Relaxed surfaces of IrAlV2O8 (C2/m)

Miller indices refer to the conventional cell with roughly a = 9.8 Å, b = 8.8 Å, c = 6.8 Å, beta = 107.0°. A slab's termination, or an adsorbate's site, needn't be the most stable one. Unless it was free, the lattice is the bulk crystal's, which may come from another functional.

A (110) slab with H2O added as an adsorbate (4 Al, 2 H, 4 Ir, 33 O and 8 V atoms), relaxed in r2SCAN+U with the first 14 atoms held:
51
Lattice="6.5519 0 0 -1.4172 6.6739 0 0 0 26.109" pbc="T T F"
O 4.616 0.096 6.363
O 1.498 4.398 6.366
O 1.792 0.717 6.556
O -0.35 2.332 6.588
O 3.344 2.786 6.573
Ir 3.432 4.818 6.64
O 5.4 5.141 6.733
Al 1.452 2.494 6.87
V 4.71 1.647 7.043
V 0.368 5.747 7.065
O 3.593 4.88 8.509
O 4.549 1.456 8.703
O 1.307 2.707 8.654
O 0.838 5.735 8.678
V 4.094 4.909 10.115
V 1.166 2.315 10.272
O 2.498 1.146 10.486
Al 4.394 1.524 10.529
O -0.96 5.521 10.458
O -0.296 1.587 10.578
Ir 0.947 5.813 10.641
O 4.036 3.31 10.705
O 2.956 6.198 10.908
O 1.153 3.87 11.141
O 4.333 1.494 12.478
O 1.116 5.841 12.719
O 1.46 2.066 12.932
Ir 3.124 6.227 12.985
O -0.772 3.777 13.05
Al 1.09 3.846 13.092
O 2.985 4.225 13.141
O 5.036 6.527 13.18
V 4.314 3.05 13.34
V 1.404 0.466 13.523
O 0.921 3.913 14.932
O 3.22 6.292 14.944
O 4.16 2.645 14.957
O 1.889 0.495 15.119
V 0.742 3.679 16.581
V 3.666 6.27 16.557
Al 3.991 2.843 16.728
O 0.049 0.183 16.923
Ir 1.998 0.51 17.047
O 5.797 2.997 17.031
O 2.104 2.552 17.06
O 3.647 4.618 17.075
O 3.974 0.952 17.274
O 0.818 5.213 17.317
O 2.17 0.443 19.151
H 3.11 0.691 19.225
H 0.737 6.15 19.262

A (110) slab with NH3 added as an adsorbate (4 Al, 3 H, 4 Ir, 1 N, 32 O and 8 V atoms), relaxed in r2SCAN+U with the first 14 atoms held:
52
Lattice="6.5519 0 0 -1.4172 6.6739 0 0 0 26.109" pbc="T T F"
O 4.616 0.096 6.363
O 1.498 4.398 6.366
O 1.792 0.717 6.556
O -0.35 2.332 6.588
O 3.344 2.786 6.573
Ir 3.432 4.818 6.64
O 5.4 5.141 6.733
Al 1.452 2.494 6.87
V 4.71 1.647 7.043
V 0.368 5.747 7.065
O 3.593 4.88 8.509
O 4.549 1.456 8.703
O 1.307 2.707 8.654
O 0.838 5.735 8.678
V 4.092 4.911 10.116
V 1.164 2.313 10.273
O 2.496 1.145 10.487
Al 4.392 1.527 10.531
O -0.959 5.522 10.459
O -0.298 1.588 10.578
Ir 0.948 5.812 10.638
O 4.039 3.313 10.709
O 2.958 6.199 10.914
O 1.152 3.871 11.14
O 4.327 1.499 12.484
O 1.11 5.84 12.713
O 1.45 2.066 12.918
O -0.779 3.781 13.044
Ir 3.117 6.231 12.993
Al 1.085 3.842 13.086
O 2.982 4.228 13.139
O 5.031 6.526 13.188
V 4.311 3.057 13.345
V 1.406 0.465 13.515
O 0.907 3.9 14.925
O 4.162 2.675 14.971
O 3.209 6.293 14.952
O 1.903 0.488 15.101
V 0.721 3.706 16.579
V 3.644 6.297 16.567
Al 3.983 2.874 16.739
O 0.027 0.223 16.929
Ir 1.981 0.544 17.064
O 2.089 2.594 17.089
O 5.785 3.023 17.075
O 3.649 4.649 17.114
O 3.965 0.982 17.273
O 0.805 5.242 17.291
N 1.992 0.595 19.118
H 2.941 0.818 19.415
H 1.35 1.293 19.479
H 0.32 6.349 19.467

A (110) slab with NH3 added as an adsorbate (4 Al, 3 H, 4 Ir, 1 N, 32 O and 8 V atoms), relaxed in r2SCAN+U with the first 14 atoms held:
52
Lattice="6.5519 0 0 -1.4172 6.6739 0 0 0 26.109" pbc="T T F"
O 4.616 0.096 6.363
O 1.498 4.398 6.366
O 1.792 0.717 6.556
O -0.35 2.332 6.588
O 3.344 2.786 6.573
Ir 3.432 4.818 6.64
O 5.4 5.141 6.733
Al 1.452 2.494 6.87
V 4.71 1.647 7.043
V 0.368 5.747 7.065
O 3.593 4.88 8.509
O 4.549 1.456 8.703
O 1.307 2.707 8.654
O 0.838 5.735 8.678
V 4.094 4.91 10.115
V 1.166 2.314 10.272
O 2.499 1.146 10.486
Al 4.394 1.525 10.531
O -0.959 5.522 10.457
O -0.297 1.588 10.579
Ir 0.948 5.814 10.639
O 4.035 3.311 10.706
O 2.957 6.199 10.911
O 1.153 3.872 11.137
O 4.33 1.497 12.486
O 1.114 5.84 12.714
O 1.457 2.068 12.925
O -0.777 3.782 13.038
Ir 3.121 6.228 12.989
Al 1.086 3.845 13.086
O 2.98 4.226 13.142
O 5.034 6.526 13.19
V 4.313 3.056 13.342
V 1.407 0.467 13.516
O 0.901 3.903 14.926
O 3.211 6.292 14.948
O 4.172 2.673 14.967
O 1.906 0.49 15.101
V 0.725 3.707 16.58
V 3.647 6.295 16.562
Al 3.986 2.87 16.735
O 0.028 0.222 16.927
Ir 1.979 0.544 17.064
O 2.092 2.59 17.084
O 5.786 3.025 17.076
O 3.641 4.646 17.101
O 3.963 0.981 17.267
O 0.801 5.244 17.291
N 1.985 0.591 19.121
H 2.911 0.885 19.427
H 1.288 1.232 19.485
H 0.385 6.325 19.463

A (110) slab (4 Al, 4 Ir, 32 O and 8 V atoms), relaxed in r2SCAN+U with the first 14 atoms held:
48
Lattice="6.5519 0 0 -1.4172 6.6739 0 0 0 26.109" pbc="T T F"
O 4.616 0.096 6.363
O 1.498 4.398 6.366
O 1.792 0.717 6.556
O -0.35 2.332 6.588
O 3.344 2.786 6.573
Ir 3.432 4.818 6.64
O 5.4 5.141 6.733
Al 1.452 2.494 6.87
V 4.71 1.647 7.043
V 0.368 5.747 7.065
O 3.593 4.88 8.509
O 4.549 1.456 8.703
O 1.307 2.707 8.654
O 0.838 5.735 8.678
V 4.094 4.907 10.114
V 1.167 2.314 10.272
O 2.499 1.144 10.487
Al 4.395 1.524 10.531
O -0.959 5.518 10.458
O -0.296 1.588 10.58
Ir 0.948 5.812 10.641
O 4.035 3.309 10.699
O 2.956 6.198 10.909
O 1.158 3.869 11.142
O 4.331 1.496 12.486
O 1.118 5.841 12.717
O 1.453 2.055 12.926
O -0.765 3.777 13.046
Ir 3.124 6.227 12.986
Al 1.096 3.841 13.095
O 2.992 4.22 13.14
O 5.032 6.518 13.172
V 4.324 3.051 13.356
V 1.396 0.457 13.511
O 0.94 3.91 14.922
O 3.23 6.305 14.949
O 4.187 2.66 14.975
O 1.902 0.486 15.116
V 0.781 3.72 16.583
V 3.704 6.295 16.561
Al 4.04 2.874 16.759
O 0.09 0.229 16.887
Ir 2.059 0.55 16.985
O 5.841 3.037 17.042
O 2.148 2.583 17.054
O 3.699 4.651 17.073
O 3.994 0.971 17.262
O 0.876 5.272 17.261
